Relaxed structures from a DFT study of these cases:
- the reaction O-H* + TiCl4 → O-TiCl3* + HCl at a full inhibitor layer of acetic acid (bound by AcOH + OH* → C2H3O2* + H2O; 3.4 per nm²), less one molecule per cell, on amorphous SiO2 with 4.1 OH per nm²
- TiCl4 adsorbed on a full inhibitor layer of acetic acid (bound by AcOH + OH* → C2H3O2* + H2O; 3.4 per nm²), less one molecule per cell, on amorphous SiO2 with 4.1 OH per nm²
- the reaction [C2H3O2]* + TiCl4 → Cl* + [C2H3O2]TiCl3 at a full inhibitor layer of acetic acid (bound by AcOH + OH* → C2H3O2* + H2O; 3.4 per nm²), less one molecule per cell, on amorphous SiO2 with 4.1 OH per nm²
- the reaction O-H* + TiCl4 → O-TiCl3* + HCl at a full inhibitor layer of acetic acid (bound by AcOH + OH* → C2H3O2* + H2O; 3.4 per nm²) on amorphous SiO2 with 4.1 OH per nm²
- the reaction [C2H3O2]* + TiCl4 → Cl* + [C2H3O2]TiCl3 at a full inhibitor layer of acetic acid (bound by AcOH + OH* → C2H3O2* + H2O; 3.4 per nm²) on amorphous SiO2 with 4.1 OH per nm²
- TiCl4 adsorbed on a full inhibitor layer of acetic acid (bound by AcOH + OH* → C2H3O2* + H2O; 3.4 per nm²) on amorphous SiO2 with 4.1 OH per nm²

They can include metastable forms and reference structures, such as a clean host or a free molecule. Learned potentials proposed many of the starting structures, and made any amorphous part.

A slab (C10Cl4H22O65Si29Ti), relaxed in r2SCAN+rVV10 with the first 34 atoms held:
131
Lattice="12.0481 0 0 -0.1842 12.0409 0 0 0 30" pbc="T T F"
H 6.495 8.504 6
H 1.397 2.37 6.221
H 5.891 4.253 6.189
H 11.44 11.547 6.235
O 0.269 11.591 6.618
O 0.771 2.226 6.933
O 8.161 3.645 7.092
H 10.633 4.226 7.212
Si 6.606 3.958 7.436
Si 6.571 8.685 7.449
Si 0.771 0.764 7.654
O 7.192 10.182 7.744
H 2.94 4.14 7.884
Si 9.444 3.98 8.027
O 5.941 2.668 8.148
O 7.549 7.546 8.092
O 5.076 8.57 8.086
O 2.237 0.405 8.21
O 6.488 5.182 8.481
O 9.145 0.083 8.704
O 11.695 0.874 8.784
O 9.067 5.368 8.81
O 3.884 10.753 8.875
O 9.703 2.679 8.951
Si 7.654 6.183 8.968
Si 7.948 10.878 9.001
Si 3.326 0.06 9.346
Si 10.2 1.178 9.301
Si 4.285 9.267 9.312
O 8.806 9.659 9.647
O 2.968 8.441 9.835
O 6.863 11.426 10.101
O 5.329 9.28 10.562
O 2.308 11.819 10.685
Si 3.001 4.297 9.331
O 3 5.891 9.477
O 4.474 1.163 9.659
Si 5.353 2.52 9.656
O 4.372 3.747 9.989
O 1.791 3.578 10.136
O 7.302 6.461 10.518
Si 2.843 7.025 10.587
O 6.543 2.648 10.763
O 10.341 1.105 10.908
Si 9.205 9.476 11.212
O 1.413 6.788 11.315
O 10.694 9.99 11.472
O 11.745 3.284 11.584
O 4.134 7.041 11.589
Si 1.319 3.313 11.669
O 9.005 7.964 11.737
Si 7.108 11.481 11.712
O 9.051 3.173 11.77
Si 10.468 2.367 11.931
Si 4.967 8.41 11.925
Si 7.603 2.461 11.965
Si 7.661 7.088 11.953
Si 2.003 0.289 12.136
O 7.906 0.88 12.068
O 8.196 10.372 12.09
O 1.968 1.921 12.212
O 0.317 11.802 12.304
O 6.404 7.956 12.528
O 1.767 4.573 12.614
Si 1.229 6.104 12.791
Si 11.428 10.599 12.777
O 5.886 11.257 12.753
O 4.001 9.252 12.901
O 7.965 5.925 13.027
O 2.779 11.614 13.221
O 0.225 9.35 13.348
O 10.743 1.814 13.423
O 7.055 2.86 13.446
O 11.765 6.069 13.402
O 1.967 7.225 13.722
O 10.334 11.233 13.825
H 5.736 4.852 13.998
Si 3.352 10.297 13.966
Si 10.23 0.675 14.431
H 4.954 6.386 14.39
Si 1.155 8.49 14.364
Si 5.89 11.374 14.392
Si 8.596 5.693 14.486
O 9.223 4.222 14.579
O 6.123 0.878 14.81
O 8.698 1.059 14.778
Si 7.334 1.93 14.76
C 5.253 5.414 14.796
O 9.714 6.814 14.848
Si 11.304 6.517 14.907
O 2.26 9.533 14.887
O 7.16 10.478 14.948
O 4.531 10.752 14.962
H 4.355 4.909 15.147
O 0.954 0.214 15.218
O 0.089 7.823 15.404
H 9.425 3.887 15.487
O 1.564 4.9 15.511
O 7.456 5.929 15.665
H 9.437 9.565 15.738
O 10.937 0.71 15.928
C 6.186 5.673 15.92
O 11.472 5.308 16.02
C 0.172 0.309 16.129
O 7.206 2.827 16.125
C 0.584 4.614 16.156
C 7.621 10.56 16.232
H 8.214 8.54 16.452
C 8.665 9.533 16.507
H 11.621 2.921 16.915
O 9.222 3.207 17.02
Cl 3.625 7.557 16.965
O 7.208 11.379 17.011
H 1.363 2.91 17.146
C 0.459 3.511 17.144
O 5.85 5.726 17.099
C 8.062 2.894 17.178
H 9.087 9.687 17.496
C 0.27 12.031 17.558
Cl 3.956 3.623 17.733
H 1.34 11.93 17.713
H 11.829 11.084 17.799
H 0.301 3.943 18.134
H 0.025 0.747 18.212
Ti 4.057 5.792 18.263
H 7.089 1.536 18.443
C 7.425 2.576 18.476
H 6.534 3.191 18.603
H 8.127 2.729 19.289
Cl 2.071 5.865 19.262
Cl 5.321 6.176 20.013

A slab (C10Cl4H22O65Si29Ti), relaxed in r2SCAN+rVV10 with the first 34 atoms held:
131
Lattice="12.0481 0 0 -0.1842 12.0409 0 0 0 30" pbc="T T F"
H 6.495 8.504 6
H 1.397 2.37 6.221
H 5.891 4.253 6.189
H 11.44 11.547 6.235
O 0.269 11.591 6.618
O 0.771 2.226 6.933
O 8.161 3.645 7.092
H 10.633 4.226 7.212
Si 6.606 3.958 7.436
Si 6.571 8.685 7.449
Si 0.771 0.764 7.654
O 7.192 10.182 7.744
H 2.94 4.14 7.884
Si 9.444 3.98 8.027
O 5.941 2.668 8.148
O 7.549 7.546 8.092
O 5.076 8.57 8.086
O 2.237 0.405 8.21
O 6.488 5.182 8.481
O 9.145 0.083 8.704
O 11.695 0.874 8.784
O 9.067 5.368 8.81
O 3.884 10.753 8.875
O 9.703 2.679 8.951
Si 7.654 6.183 8.968
Si 7.948 10.878 9.001
Si 3.326 0.06 9.346
Si 10.2 1.178 9.301
Si 4.285 9.267 9.312
O 8.806 9.659 9.647
O 2.968 8.441 9.835
O 6.863 11.426 10.101
O 5.329 9.28 10.562
O 2.308 11.819 10.685
Si 3.001 4.296 9.33
O 3 5.89 9.479
O 4.475 1.162 9.66
Si 5.352 2.519 9.656
O 4.371 3.746 9.99
O 1.79 3.578 10.134
O 7.302 6.46 10.518
Si 2.843 7.026 10.587
O 6.54 2.648 10.766
O 10.341 1.106 10.908
Si 9.204 9.476 11.212
O 1.414 6.79 11.315
O 10.693 9.992 11.471
O 11.744 3.286 11.584
O 4.135 7.04 11.588
Si 1.318 3.314 11.667
O 9.006 7.965 11.739
Si 7.108 11.48 11.712
O 9.049 3.174 11.769
Si 10.467 2.369 11.93
Si 4.967 8.41 11.925
Si 7.603 2.46 11.966
Si 7.662 7.089 11.953
Si 2.004 0.291 12.136
O 7.905 0.879 12.07
O 8.197 10.373 12.091
O 1.969 1.923 12.21
O 0.319 11.802 12.303
O 6.404 7.956 12.528
O 1.767 4.574 12.611
Si 1.231 6.106 12.79
Si 11.429 10.6 12.775
O 5.886 11.253 12.753
O 4.001 9.248 12.904
O 7.965 5.927 13.03
O 2.784 11.616 13.218
O 0.224 9.349 13.345
O 10.739 1.818 13.422
O 11.766 6.071 13.402
O 7.059 2.857 13.45
O 1.969 7.228 13.721
O 10.342 11.235 13.829
H 5.725 4.772 14.046
Si 3.352 10.298 13.965
H 5.039 6.373 14.307
Si 10.236 0.678 14.433
Si 1.154 8.492 14.362
Si 5.892 11.369 14.393
Si 8.598 5.691 14.487
O 9.223 4.22 14.578
O 6.128 0.872 14.811
O 8.703 1.053 14.784
Si 7.339 1.924 14.761
C 5.258 5.416 14.79
Si 11.308 6.516 14.909
O 9.718 6.809 14.854
O 2.254 9.541 14.886
O 7.159 10.469 14.948
O 4.53 10.75 14.962
H 4.323 4.99 15.147
O 0.972 0.326 15.175
O 0.089 7.826 15.403
H 9.426 3.882 15.485
O 1.575 4.916 15.489
O 7.458 5.931 15.667
H 9.452 9.591 15.752
O 10.947 0.715 15.929
C 6.184 5.683 15.918
O 11.485 5.305 16.02
C 0.202 0.373 16.102
O 7.207 2.82 16.129
C 0.602 4.616 16.139
C 7.617 10.552 16.233
H 8.235 8.535 16.429
C 8.669 9.534 16.51
H 1.349 2.834 16.994
H 11.597 2.999 17.026
O 9.227 3.201 17.016
Cl 3.606 7.552 16.978
O 7.197 11.369 17.01
C 0.507 3.506 17.123
O 5.846 5.742 17.095
C 8.068 2.884 17.178
C 0.533 0.04 17.518
H 9.075 9.68 17.506
H 1.603 0.133 17.681
Cl 3.956 3.64 17.75
H 0.064 11.038 17.685
H 0.549 3.935 18.127
H 12.014 0.653 18.214
Ti 4.071 5.806 18.284
H 7.092 1.528 18.444
C 7.438 2.564 18.479
H 6.554 3.189 18.617
H 8.148 2.707 19.287
Cl 2.11 5.866 19.335
Cl 5.372 6.208 20.005

A slab (C10Cl4H22O65Si29Ti), relaxed in r2SCAN+rVV10 with the first 34 atoms held:
131
Lattice="12.0481 0 0 -0.1842 12.0409 0 0 0 30" pbc="T T F"
H 6.495 8.504 6
H 1.397 2.37 6.221
H 5.891 4.253 6.189
H 11.44 11.547 6.235
O 0.269 11.591 6.618
O 0.771 2.226 6.933
O 8.161 3.645 7.092
H 10.633 4.226 7.212
Si 6.606 3.958 7.436
Si 6.571 8.685 7.449
Si 0.771 0.764 7.654
O 7.192 10.182 7.744
H 2.94 4.14 7.884
Si 9.444 3.98 8.027
O 5.941 2.668 8.148
O 7.549 7.546 8.092
O 5.076 8.57 8.086
O 2.237 0.405 8.21
O 6.488 5.182 8.481
O 9.145 0.083 8.704
O 11.695 0.874 8.784
O 9.067 5.368 8.81
O 3.884 10.753 8.875
O 9.703 2.679 8.951
Si 7.654 6.183 8.968
Si 7.948 10.878 9.001
Si 3.326 0.06 9.346
Si 10.2 1.178 9.301
Si 4.285 9.267 9.312
O 8.806 9.659 9.647
O 2.968 8.441 9.835
O 6.863 11.426 10.101
O 5.329 9.28 10.562
O 2.308 11.819 10.685
Si 3 4.295 9.331
O 2.995 5.89 9.48
O 4.474 1.163 9.659
Si 5.353 2.52 9.656
O 4.372 3.748 9.989
O 1.791 3.572 10.134
O 7.302 6.461 10.518
Si 2.841 7.026 10.588
O 6.542 2.647 10.764
O 10.34 1.104 10.908
Si 9.204 9.476 11.213
O 1.412 6.793 11.317
O 10.692 9.992 11.472
O 11.744 3.283 11.584
O 4.134 7.04 11.588
Si 1.318 3.312 11.668
O 9.006 7.964 11.737
Si 7.108 11.48 11.712
O 9.05 3.173 11.771
Si 10.467 2.366 11.931
Si 4.968 8.409 11.925
Si 7.603 2.46 11.967
Si 7.663 7.087 11.952
Si 2.003 0.289 12.136
O 7.906 0.879 12.07
O 8.194 10.371 12.09
O 1.969 1.921 12.213
O 0.317 11.804 12.303
O 6.405 7.954 12.528
O 1.766 4.575 12.609
Si 1.228 6.105 12.791
Si 11.428 10.601 12.777
O 5.884 11.255 12.752
O 4.003 9.248 12.905
O 7.968 5.923 13.025
O 2.781 11.612 13.219
O 0.226 9.351 13.345
O 10.742 1.815 13.423
O 7.054 2.859 13.448
O 11.763 6.07 13.402
O 1.966 7.225 13.723
O 10.336 11.235 13.828
H 5.724 4.852 13.994
Si 3.352 10.296 13.966
Si 10.232 0.677 14.435
H 4.939 6.388 14.374
Si 1.153 8.491 14.363
Si 5.891 11.371 14.391
Si 8.593 5.693 14.487
O 9.216 4.222 14.589
O 6.125 0.874 14.808
O 8.7 1.06 14.783
Si 7.334 1.93 14.761
C 5.242 5.42 14.787
Si 11.303 6.517 14.907
O 9.713 6.812 14.85
O 2.258 9.534 14.888
O 7.159 10.472 14.944
O 4.53 10.752 14.961
H 4.345 4.918 15.145
O 0.957 0.246 15.203
O 0.085 7.827 15.402
H 9.412 3.887 15.499
O 1.566 4.898 15.491
O 7.445 5.941 15.658
H 9.428 9.548 15.734
O 10.94 0.714 15.932
C 6.174 5.688 15.911
O 11.479 5.31 16.02
C 0.182 0.33 16.122
O 7.199 2.825 16.127
C 0.592 4.614 16.146
C 7.617 10.551 16.229
H 8.205 8.53 16.46
C 8.659 9.522 16.507
H 11.607 2.96 16.969
O 9.213 3.213 17.026
Cl 3.58 7.543 16.997
O 7.202 11.369 17.008
H 1.36 2.881 17.086
C 0.481 3.515 17.139
O 5.835 5.747 17.088
C 8.055 2.891 17.182
C 0.485 0.009 17.546
H 9.085 9.682 17.493
Cl 3.964 3.627 17.745
H 1.376 11.985 17.69
H -0.15 11.081 17.779
H 0.41 3.953 18.137
H 0.037 0.742 18.215
Ti 4.068 5.793 18.29
H 7.052 1.534 18.429
C 7.42 2.562 18.478
H 6.549 3.203 18.625
H 8.132 2.682 19.288
Cl 2.119 5.831 19.36
Cl 5.38 6.195 20.003

A slab (C10H22O65Si29), relaxed in r2SCAN+rVV10 with the first 34 atoms held:
126
Lattice="12.0481 0 0 -0.1842 12.0409 0 0 0 27.5" pbc="T T F"
H 6.495 8.504 6
H 1.397 2.37 6.221
H 5.891 4.253 6.189
H 11.44 11.547 6.235
O 0.269 11.591 6.618
O 0.771 2.226 6.933
O 8.161 3.645 7.092
H 10.633 4.226 7.212
Si 6.606 3.958 7.436
Si 6.571 8.685 7.449
Si 0.771 0.764 7.654
O 7.192 10.182 7.743
H 2.94 4.14 7.884
Si 9.444 3.98 8.027
O 5.941 2.668 8.148
O 7.549 7.546 8.092
O 5.076 8.57 8.086
O 2.237 0.405 8.21
O 6.488 5.182 8.481
O 9.145 0.083 8.704
O 11.695 0.874 8.784
O 9.067 5.368 8.81
O 3.884 10.753 8.875
O 9.703 2.679 8.951
Si 7.654 6.183 8.968
Si 7.948 10.878 9
Si 3.326 0.06 9.347
Si 10.2 1.178 9.301
Si 4.285 9.267 9.312
O 8.806 9.659 9.647
O 2.968 8.441 9.835
O 6.863 11.426 10.101
O 5.329 9.28 10.562
O 2.308 11.819 10.685
Si 3.003 4.295 9.33
O 2.995 5.89 9.475
O 4.472 1.164 9.658
Si 5.353 2.52 9.656
O 4.376 3.75 9.988
O 1.796 3.568 10.132
O 7.306 6.457 10.519
Si 2.842 7.025 10.585
O 6.543 2.644 10.762
O 10.337 1.104 10.908
Si 9.199 9.473 11.215
O 1.409 6.789 11.309
O 10.688 9.989 11.485
O 11.745 3.28 11.571
O 4.134 7.038 11.583
Si 1.319 3.308 11.664
O 9.005 7.962 11.737
Si 7.107 11.484 11.711
O 9.049 3.177 11.764
Si 10.465 2.371 11.924
Si 4.971 8.404 11.922
Si 7.602 2.464 11.966
Si 7.664 7.078 11.96
Si 1.998 0.286 12.135
O 7.906 0.882 12.072
O 8.193 10.374 12.09
O 1.971 1.918 12.213
O 0.305 11.815 12.294
O 6.409 7.958 12.522
O 1.758 4.571 12.605
O 5.878 11.261 12.746
Si 1.219 6.101 12.781
Si 11.423 10.612 12.781
O 4.005 9.242 12.905
O 7.965 5.92 13.035
O 2.757 11.591 13.224
O 10.739 1.829 13.42
O 7.053 2.863 13.445
O 11.751 6.071 13.386
O 0.24 9.376 13.355
O 1.958 7.221 13.713
O 10.342 11.25 13.84
Si 3.351 10.283 13.968
H 5.597 4.867 14.058
Si 10.232 0.697 14.437
H 5.057 6.507 14.374
Si 1.152 8.487 14.357
Si 5.89 11.375 14.385
Si 8.538 5.718 14.53
O 9.185 4.246 14.617
O 6.13 0.876 14.805
O 8.701 1.071 14.791
Si 7.334 1.94 14.761
C 5.185 5.522 14.829
O 9.699 6.825 14.849
Si 11.279 6.519 14.886
O 2.278 9.5 14.906
O 7.161 10.476 14.931
O 4.528 10.756 14.957
O 0.973 0.266 15.224
H 4.219 5.154 15.169
O 0.08 7.819 15.39
H 9.391 3.911 15.519
O 1.565 4.918 15.481
O 7.409 6 15.673
H 9.449 9.598 15.717
O 10.951 0.755 15.929
O 11.476 5.32 16.016
C 6.121 5.641 15.986
C 0.186 0.367 16.131
O 7.163 2.829 16.123
C 0.608 4.675 16.176
C 7.606 10.539 16.221
H 8.252 8.53 16.413
C 8.676 9.535 16.484
O 7.155 11.323 17.015
O 9.157 3.203 17.077
O 5.827 5.502 17.139
C 7.975 2.964 17.199
H 11.725 3.043 17.155
H 1.476 3.092 17.289
C 0.558 3.674 17.278
H 9.091 9.688 17.476
C 0.471 0.06 17.564
H 1.358 12.018 17.722
H 11.861 11.145 17.804
H 0.027 0.809 18.218
H 0.436 4.198 18.229
H 6.823 1.81 18.527
C 7.246 2.817 18.483
H 6.419 3.529 18.491
H 7.916 2.991 19.32

A slab (C10Cl4H22O65Si29Ti), relaxed in r2SCAN+rVV10 with the first 34 atoms held:
131
Lattice="12.0481 0 0 -0.1842 12.0409 0 0 0 30" pbc="T T F"
H 6.495 8.504 6
H 1.397 2.37 6.221
H 5.891 4.253 6.189
H 11.44 11.547 6.235
O 0.269 11.591 6.618
O 0.771 2.226 6.933
O 8.161 3.645 7.092
H 10.633 4.226 7.212
Si 6.606 3.958 7.436
Si 6.571 8.685 7.449
Si 0.771 0.764 7.654
O 7.192 10.182 7.744
H 2.94 4.14 7.884
Si 9.444 3.98 8.027
O 5.941 2.668 8.148
O 7.549 7.546 8.092
O 5.076 8.57 8.086
O 2.237 0.405 8.21
O 6.488 5.182 8.481
O 9.145 0.083 8.704
O 11.695 0.874 8.784
O 9.067 5.368 8.81
O 3.884 10.753 8.875
O 9.703 2.679 8.951
Si 7.654 6.183 8.968
Si 7.948 10.878 9.001
Si 3.326 0.06 9.346
Si 10.2 1.178 9.301
Si 4.285 9.267 9.312
O 8.806 9.659 9.647
O 2.968 8.441 9.835
O 6.863 11.426 10.101
O 5.329 9.28 10.562
O 2.308 11.819 10.685
Si 3.011 4.299 9.325
O 3.029 5.894 9.457
O 4.477 1.162 9.66
Si 5.356 2.519 9.66
O 4.377 3.746 9.991
O 1.799 3.586 10.13
O 7.336 6.387 10.55
Si 2.842 7.021 10.569
O 6.537 2.658 10.782
O 10.326 1.087 10.908
Si 9.181 9.465 11.221
O 1.395 6.776 11.253
O 10.674 9.963 11.497
O 11.744 3.264 11.551
O 4.113 7.043 11.591
O 9.07 3.191 11.727
Si 1.315 3.314 11.656
O 8.976 7.953 11.739
Si 7.1 11.494 11.71
Si 10.468 2.36 11.909
Si 4.949 8.413 11.923
Si 7.626 2.485 11.962
Si 7.649 7.056 11.984
Si 1.968 0.286 12.122
O 7.893 0.897 12.088
O 8.183 10.382 12.091
O 1.958 1.92 12.205
O 0.27 11.821 12.264
O 6.386 7.951 12.493
O 1.717 4.584 12.603
Si 1.188 6.124 12.735
O 5.845 11.286 12.709
Si 11.417 10.602 12.779
O 4.004 9.263 12.91
O 7.926 6.008 13.208
O 2.693 11.574 13.212
O 11.702 6.156 13.289
O 10.697 1.852 13.425
O 0.239 9.38 13.369
O 7.199 2.933 13.476
O 1.955 7.228 13.659
O 10.347 11.253 13.839
Si 3.325 10.293 13.972
H 5.664 5.607 14.245
Si 5.838 11.413 14.347
Si 10.238 0.689 14.442
Si 1.165 8.479 14.354
O 6.104 0.938 14.724
Si 7.36 1.919 14.734
O 9.716 7.108 14.738
O 8.708 1.047 14.819
Si 8.243 6.451 14.752
Si 11.231 6.585 14.795
H 4.128 6.26 14.883
O 2.275 9.494 14.913
O 7.156 10.582 14.882
O 4.457 10.89 14.93
C 5.19 6.127 15.078
O 1.001 0.336 15.222
O 7.159 7.586 15.213
O 1.433 4.971 15.43
C 5.805 7.464 15.378
O 0.125 7.773 15.387
O 11.284 5.248 15.776
O 5.185 8.404 15.781
O 10.967 0.769 15.924
O 8.219 5.328 15.924
H 9.128 9.427 15.859
C 0.432 4.657 16.029
H 5.294 5.509 15.975
C 0.208 0.395 16.128
O 7.317 2.824 16.1
C 7.357 10.594 16.231
H 4.662 2.249 16.519
C 8.63 9.959 16.663
H 11.514 3.026 17.003
H 9.274 10.754 17.049
O 6.568 11.132 16.967
H 1.263 3.042 17.118
C 6.533 3.013 17.136
C 0.357 3.642 17.114
H 5.672 1.092 17.367
C 5.357 2.137 17.355
H 8.419 9.288 17.494
C 0.483 0.053 17.553
H 1.555 0 17.726
Ti 8.271 5.47 17.743
H -0.14 11.113 17.757
O 6.803 3.942 17.897
Cl 9.87 7.022 17.962
H 0.257 4.167 18.067
H 0 0.76 18.226
H 4.877 2.412 18.288
Cl 6.659 6.76 18.522
Cl 8.352 0.823 18.86
H 8.828 2.01 19.094
Cl 9.47 4.045 19.054

A slab (C10Cl3H21O65Si29Ti), relaxed in r2SCAN+rVV10 with the first 34 atoms held:
129
Lattice="12.0481 0 0 -0.1842 12.0409 0 0 0 30" pbc="T T F"
H 6.495 8.504 6
H 1.397 2.37 6.221
H 5.891 4.253 6.189
H 11.44 11.547 6.235
O 0.269 11.591 6.618
O 0.771 2.226 6.933
O 8.161 3.645 7.092
H 10.633 4.226 7.212
Si 6.606 3.958 7.436
Si 6.571 8.685 7.449
Si 0.771 0.764 7.654
O 7.192 10.182 7.744
H 2.94 4.14 7.884
Si 9.444 3.98 8.027
O 5.941 2.668 8.148
O 7.549 7.546 8.092
O 5.076 8.57 8.086
O 2.237 0.405 8.21
O 6.488 5.182 8.481
O 9.145 0.083 8.704
O 11.695 0.874 8.784
O 9.067 5.368 8.81
O 3.884 10.753 8.875
O 9.703 2.679 8.951
Si 7.654 6.183 8.968
Si 7.948 10.878 9.001
Si 3.326 0.06 9.346
Si 10.2 1.178 9.301
Si 4.285 9.267 9.312
O 8.806 9.659 9.647
O 2.968 8.441 9.835
O 6.863 11.426 10.101
O 5.329 9.28 10.562
O 2.308 11.819 10.685
Si 3.008 4.299 9.325
O 3.02 5.893 9.46
O 4.476 1.163 9.661
Si 5.354 2.521 9.659
O 4.374 3.748 9.989
O 1.798 3.582 10.132
O 7.334 6.397 10.547
Si 2.843 7.022 10.572
O 6.535 2.667 10.778
O 10.319 1.081 10.909
Si 9.198 9.467 11.217
O 1.397 6.783 11.259
O 11.744 3.256 11.548
O 10.694 9.955 11.495
O 4.118 7.043 11.589
O 9.067 3.186 11.719
Si 1.314 3.311 11.657
O 8.979 7.959 11.739
Si 7.107 11.485 11.709
Si 10.464 2.357 11.907
Si 4.95 8.415 11.924
Si 7.618 2.494 11.962
Si 7.648 7.066 11.98
Si 1.973 0.284 12.126
O 7.858 0.901 12.101
O 8.219 10.403 12.087
O 1.962 1.919 12.209
O 0.276 11.82 12.274
O 6.39 7.966 12.493
O 1.71 4.583 12.604
Si 1.181 6.125 12.737
O 5.868 11.202 12.709
Si 11.416 10.606 12.786
O 3.995 9.248 12.92
O 7.917 6.016 13.198
O 2.702 11.572 13.218
O 11.696 6.158 13.287
O 10.691 1.856 13.426
O 0.23 9.387 13.396
O 7.201 2.96 13.472
O 1.946 7.224 13.67
O 10.336 11.262 13.835
Si 3.326 10.286 13.979
H 5.621 5.685 14.303
Si 5.85 11.391 14.338
Si 10.222 0.698 14.442
Si 1.156 8.474 14.369
O 6.08 0.934 14.609
Si 7.33 1.918 14.713
Si 8.223 6.436 14.749
O 8.694 1.071 14.82
H 4.103 6.475 14.815
Si 11.225 6.566 14.801
O 9.705 7.074 14.768
O 2.275 9.486 14.923
O 4.471 10.867 14.936
O 7.153 10.597 14.957
C 5.132 6.252 15.095
O 0.986 0.366 15.212
O 7.178 7.602 15.223
O 0.116 7.758 15.396
O 1.444 4.938 15.469
C 5.832 7.531 15.453
O 11.288 5.221 15.76
O 10.948 0.763 15.927
O 8.14 5.273 15.871
H 5.099 5.64 16.001
O 5.28 8.469 15.952
H 9.239 9.662 15.975
C 0.196 0.407 16.122
H 4.46 2.292 16.094
O 7.196 2.761 16.109
C 0.432 4.644 16.058
C 7.415 10.754 16.288
C 8.554 9.933 16.776
C 5.012 2.223 17.034
H 11.517 3.009 17.018
C 6.238 3.056 16.963
O 6.762 11.511 16.965
H 5.293 1.175 17.157
C 0.322 3.668 17.176
H 8.141 9.01 17.19
H 1.248 3.11 17.276
C 0.485 0.06 17.543
H 9.058 10.464 17.582
H 1.558 0.017 17.707
O 6.408 4.021 17.704
Ti 8.147 5.304 17.698
H -0.127 11.115 17.744
H 4.397 2.571 17.858
H 0.113 4.222 18.095
Cl 9.849 6.72 18.063
H 0.003 0.762 18.222
Cl 6.662 6.698 18.588
Cl 9.105 3.562 18.72

A slab (C10H22O65Si29), relaxed in r2SCAN+rVV10 with the first 34 atoms held:
126
Lattice="12.0481 0 0 -0.1842 12.0409 0 0 0 27.5" pbc="T T F"
H 6.495 8.504 6
H 1.397 2.37 6.221
H 5.891 4.253 6.189
H 11.44 11.547 6.235
O 0.269 11.591 6.618
O 0.771 2.226 6.933
O 8.161 3.645 7.092
H 10.633 4.226 7.212
Si 6.606 3.958 7.436
Si 6.571 8.685 7.449
Si 0.771 0.764 7.654
O 7.192 10.182 7.743
H 2.94 4.14 7.884
Si 9.444 3.98 8.027
O 5.941 2.668 8.148
O 7.549 7.546 8.092
O 5.076 8.57 8.086
O 2.237 0.405 8.21
O 6.488 5.182 8.481
O 9.145 0.083 8.704
O 11.695 0.874 8.784
O 9.067 5.368 8.81
O 3.884 10.753 8.875
O 9.703 2.679 8.951
Si 7.654 6.183 8.968
Si 7.948 10.878 9
Si 3.326 0.06 9.347
Si 10.2 1.178 9.301
Si 4.285 9.267 9.312
O 8.806 9.659 9.647
O 2.968 8.441 9.835
O 6.863 11.426 10.101
O 5.329 9.28 10.562
O 2.308 11.819 10.685
Si 3.007 4.294 9.332
O 2.992 5.887 9.489
O 4.478 1.163 9.663
Si 5.362 2.518 9.662
O 4.382 3.748 9.99
O 1.801 3.561 10.133
O 7.301 6.464 10.517
Si 2.839 7.028 10.594
O 6.557 2.651 10.776
O 10.333 1.082 10.906
Si 9.21 9.475 11.212
O 1.41 6.793 11.327
O 10.699 9.988 11.472
O 11.757 3.247 11.579
O 4.135 7.044 11.589
Si 1.333 3.301 11.667
O 9.01 7.962 11.726
Si 7.107 11.47 11.714
Si 10.498 2.316 11.939
O 9.078 3.157 11.852
Si 7.653 7.106 11.95
Si 4.962 8.417 11.925
Si 7.604 2.435 11.989
Si 2.006 0.285 12.138
O 7.925 0.865 12.051
O 8.197 10.365 12.09
O 1.989 1.916 12.217
O 0.309 11.819 12.289
O 6.406 7.99 12.517
O 1.757 4.569 12.603
Si 1.219 6.097 12.799
Si 11.443 10.599 12.771
O 5.886 11.271 12.758
O 3.994 9.254 12.901
O 7.93 5.967 13.044
O 2.763 11.596 13.227
O 0.276 9.364 13.319
O 10.755 1.793 13.44
O 11.749 6.068 13.404
O 7.096 2.828 13.481
H 9.256 3.909 13.639
O 1.964 7.206 13.737
O 10.36 11.216 13.836
Si 3.351 10.29 13.978
H 5.248 6.318 14.064
H 5.643 4.616 14.204
Si 1.161 8.487 14.357
Si 5.9 11.368 14.403
Si 10.248 0.652 14.461
O 9.233 4.279 14.533
Si 8.542 5.742 14.523
O 6.147 0.863 14.844
O 8.71 1.007 14.778
Si 7.367 1.913 14.822
C 5.243 5.47 14.751
Si 11.28 6.528 14.907
O 9.698 6.837 14.866
O 2.279 9.503 14.911
O 7.16 10.443 14.927
O 4.53 10.756 14.963
H 4.224 5.275 15.076
O 1.005 0.251 15.22
O 1.513 4.825 15.439
O 0.073 7.843 15.384
O 7.441 5.934 15.701
H 9.402 9.513 15.722
O 10.977 0.682 15.941
C 6.092 5.794 15.935
C 0.22 0.328 16.133
O 7.21 2.847 16.145
O 11.477 5.358 16.055
C 0.566 4.633 16.164
C 7.572 10.482 16.233
H 8.21 8.483 16.487
C 8.645 9.485 16.506
O 5.691 5.964 17.05
O 7.089 11.244 17.029
O 9.209 2.709 17.182
H 1.354 2.97 17.215
C 8.038 2.956 17.241
H 11.597 3.063 17.158
C 0.483 3.619 17.251
H 9.079 9.67 17.485
C 0.52 0.026 17.563
H 1.594 0.01 17.725
H -0.072 11.077 17.789
H 0.023 0.736 18.221
H 0.448 4.135 18.213
H 6.857 4.402 18.248
C 7.286 3.417 18.44
H 6.453 2.738 18.626
H 7.95 3.45 19.297
